Relaxed structures from a DFT study of a single Rh adatom at an A step (with a square microfacet), with Si in every second site of its edge, of Rh(111)

They can include metastable forms and reference structures, such as a clean host or a free molecule. Learned potentials proposed many of the starting structures, and made any amorphous part.

A clean slab (Rh78Si2, net moment 2.6 μB), relaxed in r2SCAN+rVV10 with the first 40 atoms held:
80
Lattice="10.7147 0 0 0 11.0444 0 0 0 24.2" pbc="T T F"
Rh -0.001 1.299 2
Rh 2.678 1.299 2
Rh 5.357 1.299 2
Rh 8.036 1.299 2
Rh 1.339 10.07 2.459
Rh 4.018 10.07 2.459
Rh 6.696 10.07 2.459
Rh 9.375 10.07 2.459
Rh -0.001 7.796 2.919
Rh 2.678 7.796 2.919
Rh 5.357 7.796 2.919
Rh 8.036 7.796 2.919
Rh 1.339 5.522 3.378
Rh 4.018 5.522 3.378
Rh 6.696 5.522 3.378
Rh 9.375 5.522 3.378
Rh -0.001 3.248 3.837
Rh 2.678 3.248 3.837
Rh 5.357 3.248 3.837
Rh 8.036 3.248 3.837
Rh 1.339 0.974 4.297
Rh 4.018 0.974 4.297
Rh 6.696 0.974 4.297
Rh 9.375 0.974 4.297
Rh -0.001 9.745 4.756
Rh 2.678 9.745 4.756
Rh 5.357 9.745 4.756
Rh 8.036 9.745 4.756
Rh 1.339 7.471 5.216
Rh 4.018 7.471 5.216
Rh 6.696 7.471 5.216
Rh 9.375 7.471 5.216
Rh -0.001 5.197 5.675
Rh 2.678 5.197 5.675
Rh 5.357 5.197 5.675
Rh 8.036 5.197 5.675
Rh 1.339 2.924 6.134
Rh 4.018 2.924 6.134
Rh 6.696 2.924 6.134
Rh 9.375 2.924 6.134
Rh 2.68 0.653 6.592
Rh 5.355 0.653 6.592
Rh 8.037 0.653 6.592
Rh 10.713 0.653 6.592
Rh 1.339 9.433 7.026
Rh 4.018 9.434 7.032
Rh 6.696 9.433 7.026
Rh 9.375 9.434 7.032
Rh 2.68 7.163 7.495
Rh 5.355 7.163 7.495
Rh 8.037 7.163 7.495
Rh 10.712 7.163 7.495
Rh 1.339 4.887 7.934
Rh 4.018 4.889 7.93
Rh 6.696 4.887 7.934
Rh 9.375 4.889 7.93
Rh 0.012 2.582 8.389
Rh 2.666 2.582 8.389
Rh 5.369 2.582 8.389
Rh 8.023 2.582 8.389
Rh 1.339 0.282 8.9
Rh 6.696 0.282 8.9
Rh 4.018 0.352 9.035
Rh 9.375 0.352 9.035
Rh 0.001 9.103 9.294
Rh 2.676 9.103 9.294
Rh 5.359 9.103 9.294
Rh 8.034 9.103 9.294
Rh 1.339 6.84 9.758
Rh 4.018 6.803 9.763
Rh 6.696 6.84 9.758
Rh 9.375 6.803 9.763
Rh 0.007 4.557 10.203
Rh 2.671 4.557 10.203
Rh 5.364 4.557 10.203
Rh 8.028 4.557 10.203
Si 4.018 2.456 10.423
Si 9.375 2.456 10.423
Rh 1.339 2.28 10.624
Rh 6.696 2.28 10.624

A clean slab (Rh78Si2), relaxed in PBEsol with the first 40 atoms held:
80
Lattice="10.692 0 0 0 11.0211 0 0 0 24.1489" pbc="T T F"
Rh -0.001 1.297 1.996
Rh 2.673 1.297 1.996
Rh 5.346 1.297 1.996
Rh 8.018 1.297 1.996
Rh 1.336 10.049 2.454
Rh 4.009 10.049 2.454
Rh 6.682 10.049 2.454
Rh 9.355 10.049 2.454
Rh -0.001 7.78 2.913
Rh 2.673 7.78 2.913
Rh 5.346 7.78 2.913
Rh 8.018 7.78 2.913
Rh 1.336 5.511 3.371
Rh 4.009 5.511 3.371
Rh 6.682 5.511 3.371
Rh 9.355 5.511 3.371
Rh -0.001 3.241 3.829
Rh 2.673 3.241 3.829
Rh 5.346 3.241 3.829
Rh 8.018 3.241 3.829
Rh 1.336 0.972 4.288
Rh 4.009 0.972 4.288
Rh 6.682 0.972 4.288
Rh 9.355 0.972 4.288
Rh -0.001 9.725 4.746
Rh 2.673 9.725 4.746
Rh 5.346 9.725 4.746
Rh 8.018 9.725 4.746
Rh 1.336 7.455 5.205
Rh 4.009 7.455 5.205
Rh 6.682 7.455 5.205
Rh 9.355 7.455 5.205
Rh -0.001 5.186 5.663
Rh 2.673 5.186 5.663
Rh 5.346 5.186 5.663
Rh 8.018 5.186 5.663
Rh 1.336 2.917 6.122
Rh 4.009 2.917 6.122
Rh 6.682 2.917 6.122
Rh 9.355 2.917 6.122
Rh 0 0.652 6.572
Rh 2.672 0.652 6.572
Rh 5.346 0.652 6.572
Rh 8.018 0.652 6.572
Rh 1.336 9.415 7.003
Rh 4.009 9.416 7.007
Rh 6.682 9.415 7.003
Rh 9.355 9.416 7.007
Rh 2.674 7.15 7.471
Rh 5.344 7.15 7.471
Rh 8.02 7.15 7.471
Rh 10.69 7.15 7.471
Rh 1.336 4.878 7.912
Rh 4.009 4.878 7.91
Rh 6.682 4.878 7.912
Rh 9.355 4.878 7.91
Rh 0.012 2.577 8.37
Rh 2.66 2.577 8.37
Rh 5.358 2.577 8.37
Rh 8.006 2.577 8.37
Rh 1.336 0.287 8.885
Rh 6.682 0.287 8.885
Rh 4.009 0.341 8.984
Rh 9.355 0.341 8.984
Rh 0.003 9.081 9.262
Rh 2.669 9.081 9.262
Rh 5.349 9.081 9.262
Rh 8.015 9.081 9.262
Rh 1.336 6.833 9.722
Rh 4.009 6.788 9.73
Rh 6.682 6.833 9.722
Rh 9.355 6.788 9.73
Rh 0.008 4.561 10.169
Rh 2.664 4.561 10.169
Rh 5.354 4.561 10.169
Rh 8.01 4.561 10.169
Si 4.009 2.454 10.407
Si 9.355 2.454 10.407
Rh 1.336 2.296 10.593
Rh 6.682 2.296 10.593

A clean slab (Rh78Si2), relaxed in RPBE with the first 40 atoms held:
80
Lattice="10.9002 0 0 0 11.2357 0 0 0 24.6191" pbc="T T F"
Rh -0.001 1.322 2.035
Rh 2.725 1.322 2.035
Rh 5.45 1.322 2.035
Rh 8.175 1.322 2.035
Rh 1.362 10.244 2.502
Rh 4.087 10.244 2.502
Rh 6.812 10.244 2.502
Rh 9.537 10.244 2.502
Rh -0.001 7.931 2.969
Rh 2.725 7.931 2.969
Rh 5.45 7.931 2.969
Rh 8.175 7.931 2.969
Rh 1.362 5.618 3.437
Rh 4.087 5.618 3.437
Rh 6.812 5.618 3.437
Rh 9.537 5.618 3.437
Rh -0.001 3.305 3.904
Rh 2.725 3.305 3.904
Rh 5.45 3.305 3.904
Rh 8.175 3.305 3.904
Rh 1.362 0.991 4.371
Rh 4.087 0.991 4.371
Rh 6.812 0.991 4.371
Rh 9.537 0.991 4.371
Rh -0.001 9.914 4.839
Rh 2.725 9.914 4.839
Rh 5.45 9.914 4.839
Rh 8.175 9.914 4.839
Rh 1.362 7.601 5.306
Rh 4.087 7.601 5.306
Rh 6.812 7.601 5.306
Rh 9.537 7.601 5.306
Rh -0.001 5.287 5.773
Rh 2.725 5.287 5.773
Rh 5.45 5.287 5.773
Rh 8.175 5.287 5.773
Rh 1.362 2.974 6.241
Rh 4.087 2.974 6.241
Rh 6.812 2.974 6.241
Rh 9.537 2.974 6.241
Rh -0.001 0.666 6.695
Rh 2.725 0.666 6.695
Rh 5.449 0.666 6.695
Rh 8.175 0.666 6.695
Rh 1.362 9.598 7.135
Rh 4.087 9.6 7.14
Rh 6.812 9.598 7.135
Rh 9.537 9.6 7.14
Rh 2.726 7.288 7.614
Rh 5.448 7.288 7.614
Rh 8.176 7.288 7.614
Rh 10.898 7.288 7.614
Rh 1.362 4.972 8.064
Rh 4.087 4.973 8.059
Rh 6.812 4.972 8.064
Rh 9.537 4.973 8.059
Rh 0.013 2.623 8.532
Rh 2.711 2.623 8.532
Rh 5.463 2.623 8.532
Rh 8.161 2.623 8.532
Rh 1.362 0.288 9.046
Rh 6.812 0.288 9.046
Rh 4.087 0.356 9.183
Rh 9.537 0.356 9.183
Rh 0.002 9.259 9.438
Rh 2.722 9.259 9.438
Rh 5.452 9.259 9.438
Rh 8.172 9.259 9.438
Rh 4.087 6.913 9.918
Rh 9.537 6.913 9.918
Rh 1.362 6.97 9.91
Rh 6.812 6.97 9.91
Rh 0.007 4.641 10.369
Rh 2.717 4.641 10.369
Rh 5.457 4.641 10.369
Rh 8.168 4.641 10.369
Si 4.087 2.52 10.576
Si 9.537 2.52 10.576
Rh 1.362 2.332 10.802
Rh 6.812 2.332 10.802
